Relaxed point defects in AsInZnGa2S4 (P1)

Each is one defect in a periodic cell, named by the atoms that it adds and removes. Nearby atoms may have rearranged, and its site needn't be the most stable one. Unless it was free, the lattice is the bulk crystal's, which may come from another functional.

N in place of one S atom (As6Ga12In6NS23Zn6, charge -1), loosely relaxed in r2SCAN+rVV10:
54
Lattice="-7.9234 -2.3506 -6.1703 3.3539 -7.6171 6.1692 -11.8451 2.3579 6.1777" pbc="T T T"
S -8.992 -1.803 -2.289
Zn -7.745 -3.71 -1.803
S -12.084 -3.457 -1.078
S -5.529 -3.534 -1.041
Ga -15.476 -0.455 -0.462
Ga -8.882 -0.453 -0.46
Ga -2.302 -0.447 -0.476
Ga -4.776 -5.602 -0.238
As -4.587 -9.939 0.05
As -8.81 -4.991 -0.014
As -2.399 -5.034 0.009
As -6.565 -0.017 0
Ga -7.527 -6.927 0.706
Ga -5.501 -2.058 0.7
Ga -12.092 -2.021 0.711
N -5.723 -6.531 1.095
S -3.396 -1.351 1.376
S -16.576 -1.338 1.375
S -9.979 -1.337 1.388
In -4.643 -8.124 1.952
In -2.151 -3.461 2.031
In -8.726 -3.448 2.032
In -15.353 -3.434 2.095
S -8.583 -7.859 2.569
S -2.199 -7.918 2.577
S -6.365 -2.963 2.621
S -12.975 -2.93 2.616
S 0.204 -2.93 2.618
S -16.544 -4.511 3.95
S -9.946 -4.498 3.925
S -3.358 -4.509 3.934
S -14.293 0.475 3.915
S -7.613 0.488 3.901
Zn -15.312 -6.426 4.41
Zn -8.662 -6.406 4.376
Zn -2.078 -6.426 4.372
Zn -13.07 -1.453 4.434
Zn -6.383 -1.44 4.393
S -13.069 -6.081 5.073
S -6.447 -6.058 5.073
S 0.111 -6.08 5.074
S -10.833 -1.099 5.105
Ga -9.856 -3.085 5.725
Ga -3.203 -3.105 5.733
As -9.809 -7.611 6.165
As -7.538 -2.618 6.188
Ga -13.094 -4.659 6.888
Ga -6.448 -4.646 6.881
Ga -10.792 0.36 6.893
S -10.964 -3.981 7.556
S -4.326 -3.979 7.567
In -9.698 -6.068 8.229
In -3.009 -6.058 8.195
S -7.325 -5.577 8.777

N in place of one S atom (As6Ga12In6NS23Zn6, charge +1), loosely relaxed in r2SCAN+rVV10:
54
Lattice="-7.9234 -2.3506 -6.1703 3.3539 -7.6171 6.1692 -11.8451 2.3579 6.1777" pbc="T T T"
S -9.027 -1.808 -2.294
Zn -7.744 -3.713 -1.779
S -5.534 -3.545 -1.03
S -12.055 -3.448 -1.048
Ga -15.475 -0.461 -0.461
Ga -8.898 -0.434 -0.447
Ga -2.338 -0.435 -0.444
Ga -4.723 -5.614 -0.34
As -4.596 -9.902 0.016
As -8.831 -4.966 0.025
As -2.381 -5.012 0.022
As -6.576 -0.025 0.014
Ga -7.575 -6.97 0.676
Ga -5.509 -2.066 0.721
Ga -12.085 -2.013 0.746
N -5.692 -6.71 0.915
S -16.571 -1.291 1.407
S -9.97 -1.317 1.405
S -3.418 -1.321 1.409
In -4.581 -8.12 2.042
In -15.321 -3.384 2.082
In -8.731 -3.418 2.087
In -2.173 -3.44 2.053
S -2.169 -7.911 2.585
S -8.592 -7.82 2.569
S -6.353 -2.986 2.64
S -12.954 -2.905 2.66
S 0.192 -2.922 2.655
S -16.54 -4.526 3.891
S -3.392 -4.5 3.942
S -14.29 0.511 3.934
S -7.614 0.462 3.919
S -9.977 -4.467 3.951
Zn -15.26 -6.389 4.395
Zn -8.686 -6.376 4.409
Zn -2.126 -6.407 4.396
Zn -6.346 -1.445 4.406
Zn -13.047 -1.404 4.451
S -13.042 -6.07 5.07
S 0.081 -6.065 5.051
S -6.466 -6.043 5.095
S -10.815 -1.026 5.138
Ga -9.853 -3.051 5.748
Ga -3.232 -3.126 5.766
As -9.81 -7.608 6.181
As -7.522 -2.605 6.208
Ga -13.073 -4.647 6.877
Ga -6.459 -4.642 6.931
Ga -10.776 0.386 6.967
S -4.338 -3.976 7.61
S -10.964 -3.945 7.577
In -3.038 -6.067 8.212
In -9.706 -6.043 8.23
S -7.327 -5.607 8.823

N in place of one S atom (As6Ga12In6NS23Zn6, charge +3), loosely relaxed in r2SCAN+rVV10:
54
Lattice="-7.9234 -2.3506 -6.1703 3.3539 -7.6171 6.1692 -11.8451 2.3579 6.1777" pbc="T T T"
S -8.984 -2.008 -1.99
Zn -7.604 -3.846 -1.761
S -12.086 -3.448 -1.084
S -5.456 -3.256 -1.149
Ga -4.199 -5.061 -0.874
Ga -2.31 -0.463 -0.63
Ga -15.504 -0.406 -0.521
Ga -8.903 -0.458 -0.301
As -13.156 -0.056 -0.054
As -8.845 -4.963 0.049
Ga -7.87 -7.062 0.253
Ga -12.066 -2.058 0.738
Ga -5.548 -1.947 0.738
S -3.405 -1.185 1.341
S -16.573 -1.232 1.355
S -10.004 -1.334 1.511
N -7.078 -7.802 1.857
In -15.335 -3.352 1.952
In -4.824 -8.567 2.134
In -8.707 -3.407 2.134
In -2.124 -3.286 2.125
S -2.424 -7.87 2.483
S -8.179 -8.617 2.649
S -6.323 -2.966 2.606
S -12.976 -2.941 2.626
S 0.265 -2.898 2.587
S -14.27 0.443 3.81
S -9.985 -4.506 3.947
S -16.558 -4.371 3.929
S -3.414 -4.443 3.876
S -7.61 0.496 3.874
Zn -2.252 -6.418 4.248
Zn -12.862 -1.349 4.325
Zn -15.257 -6.294 4.371
Zn -6.39 -1.434 4.402
Zn -8.605 -6.095 4.794
S 0.045 -6.142 4.752
S -13.038 -5.999 5.015
S -6.365 -6.054 5.106
S -10.674 -1.014 5.052
Ga -3.254 -3.099 5.703
Ga -9.883 -3.052 5.761
As -3.229 -7.565 6.145
As 3.297 -7.533 6.104
As -7.537 -2.642 6.169
As -13.937 -2.479 6.23
Ga -10.758 0.423 6.846
Ga -13.123 -4.669 6.865
Ga -6.384 -4.609 6.944
S -10.996 -3.989 7.567
S -4.259 -3.916 7.612
In -9.653 -6.036 8.158
In -3.044 -6.048 8.19
S -7.312 -5.523 8.815

N in place of one S atom (As6Ga12In6NS23Zn6, atomic moments summing to 0.7 μB), loosely relaxed in r2SCAN+rVV10:
54
Lattice="-7.9234 -2.3506 -6.1703 3.3539 -7.6171 6.1692 -11.8451 2.3579 6.1777" pbc="T T T"
S -9.011 -1.796 -2.262
Zn -7.748 -3.707 -1.788
S -12.072 -3.45 -1.062
S -5.536 -3.529 -1.019
Ga -15.477 -0.454 -0.454
Ga -2.323 -0.443 -0.455
Ga -8.894 -0.431 -0.426
Ga -4.717 -5.584 -0.33
As -4.596 -9.906 0.021
As -8.812 -4.96 0.014
As -2.378 -5.018 0.033
As -6.571 -0.012 0.02
Ga -7.615 -6.95 0.682
Ga -12.088 -2.012 0.728
Ga -5.504 -2.047 0.727
N -5.703 -6.687 0.935
S -16.582 -1.305 1.4
S -9.983 -1.312 1.418
S -3.401 -1.33 1.403
In -4.587 -8.209 2.005
In -15.341 -3.396 2.095
In -8.744 -3.415 2.073
In -2.157 -3.437 2.058
S -2.185 -7.893 2.599
S -8.57 -7.846 2.589
S -6.361 -2.978 2.638
S -12.971 -2.909 2.641
S 0.202 -2.914 2.635
S -16.561 -4.523 3.931
S -3.369 -4.495 3.95
S -14.305 0.495 3.932
S -7.609 0.479 3.917
S -9.96 -4.473 3.956
Zn -15.275 -6.405 4.391
Zn -8.682 -6.383 4.405
Zn -2.102 -6.401 4.405
Zn -13.06 -1.419 4.444
Zn -6.37 -1.444 4.42
S -13.054 -6.069 5.076
S 0.116 -6.064 5.064
S -6.454 -6.048 5.075
S -10.83 -1.062 5.129
Ga -9.856 -3.057 5.755
Ga -3.212 -3.101 5.759
As -9.813 -7.606 6.184
As -7.536 -2.61 6.217
Ga -13.073 -4.653 6.89
Ga -6.443 -4.639 6.896
Ga -10.79 0.386 6.923
S -10.966 -3.957 7.585
S -4.324 -3.973 7.592
In -9.702 -6.052 8.239
In -3.014 -6.052 8.22
S -7.323 -5.576 8.789

N in place of one S atom (As6Ga12In6NS23Zn6, charge +2, atomic moments summing to 0.6 μB), loosely relaxed in r2SCAN+rVV10:
54
Lattice="-7.9234 -2.3506 -6.1703 3.3539 -7.6171 6.1692 -11.8451 2.3579 6.1777" pbc="T T T"
S -9.021 -1.948 -1.985
Zn -7.663 -3.802 -1.789
S -12.09 -3.44 -1.102
S -5.497 -3.28 -1.133
Ga -4.224 -5.071 -0.875
Ga -2.324 -0.526 -0.597
Ga -15.475 -0.422 -0.504
Ga -8.854 -0.436 -0.267
As -8.854 -4.983 0.002
As -13.149 -0.025 -0.007
Ga -7.863 -7.086 0.18
Ga -12.072 -2.049 0.724
Ga -5.48 -1.953 0.757
S -3.359 -1.252 1.348
S -16.576 -1.257 1.351
S -9.99 -1.365 1.509
N -7.057 -7.644 1.811
In -15.332 -3.372 1.953
In -4.937 -8.514 2.109
In -8.699 -3.453 2.107
In -2.132 -3.325 2.086
S -2.489 -7.883 2.465
S -12.968 -2.966 2.613
S -6.323 -2.979 2.602
S 0.254 -2.9 2.588
S -8.272 -7.995 2.881
S -14.271 0.417 3.814
S -9.932 -4.546 3.948
S -3.403 -4.464 3.87
S -16.557 -4.396 3.931
S -7.57 0.522 3.859
Zn -2.263 -6.455 4.251
Zn -12.872 -1.38 4.318
Zn -15.266 -6.326 4.399
Zn -6.387 -1.434 4.383
Zn -8.552 -6.268 4.635
S 0.045 -6.209 4.721
S -13.042 -6.031 5.018
S -10.686 -1.04 5.053
S -6.332 -6.043 5.159
Ga -9.872 -3.088 5.744
Ga -3.269 -3.098 5.686
As 3.28 -7.548 6.123
As -3.175 -7.551 6.21
As -7.534 -2.649 6.161
As -13.95 -2.532 6.21
Ga -10.765 0.406 6.847
Ga -13.142 -4.704 6.863
Ga -6.384 -4.609 6.964
S -11.012 -3.999 7.554
S -4.257 -3.907 7.603
In -9.665 -6.039 8.175
In -2.926 -5.972 8.233
S -7.322 -5.531 8.827
